Relaxed structures: KHI2

In KHI2, every K atom was replaced by Na, Rb or Ag. Each began in the structure of KHI2, and the atoms and the lattice relaxed within its symmetry.

KHI2 (I4/mcm), relaxed in r2SCAN+D4:
{"group": "I4/mcm", "cell": {"a": 8.005, "c": 8.513}, "sites": [["H", "4d", 0, 0.5, 0], ["I", "8h", 0.1687, 0.3313, 0], ["K", "4a", 0, 0, 0.25]]}

NaHI2 (I4/mcm), unstable to distortion according to a learned potential, relaxed in PBEsol:
{"group": "I4/mcm", "cell": {"a": 7.637, "c": 7.843}, "sites": [["H", "4d", 0, 0.5, 0], ["I", "8h", 0.1765, 0.3235, 0], ["Na", "4a", 0, 0, 0.25]]}

AgHI2 (I4/mcm), unstable to distortion according to a learned potential, relaxed in PBEsol:
{"group": "I4/mcm", "cell": {"a": 7.383, "c": 7.162}, "sites": [["Ag", "4a", 0, 0, 0.25], ["H", "4d", 0, 0.5, 0], ["I", "8h", 0.1817, 0.3183, 0]]}

AgHI2 (I4/mcm), unstable to distortion according to a learned potential, relaxed in r2SCAN+D4:
{"group": "I4/mcm", "cell": {"a": 7.516, "c": 7.277}, "sites": [["Ag", "4a", 0, 0, 0.25], ["H", "4d", 0, 0.5, 0], ["I", "8h", 0.1783, 0.3217, 0]]}

AgHI2 (I4/mcm), held on the lattice of KHI2, relaxed in r2SCAN:
{"group": "I4/mcm", "cell": {"a": 8.045, "c": 8.647}, "sites": [["Ag", "4a", 0, 0, 0.25], ["H", "4d", 0, 0.5, 0], ["I", "8h", 0.1705, 0.3295, 0]]}

AgHI2 (I4/mcm), held on the lattice of KHI2, relaxed in PBEsol:
{"group": "I4/mcm", "cell": {"a": 7.895, "c": 8.624}, "sites": [["Ag", "4a", 0, 0, 0.25], ["H", "4d", 0, 0.5, 0], ["I", "8h", 0.1741, 0.3259, 0]]}
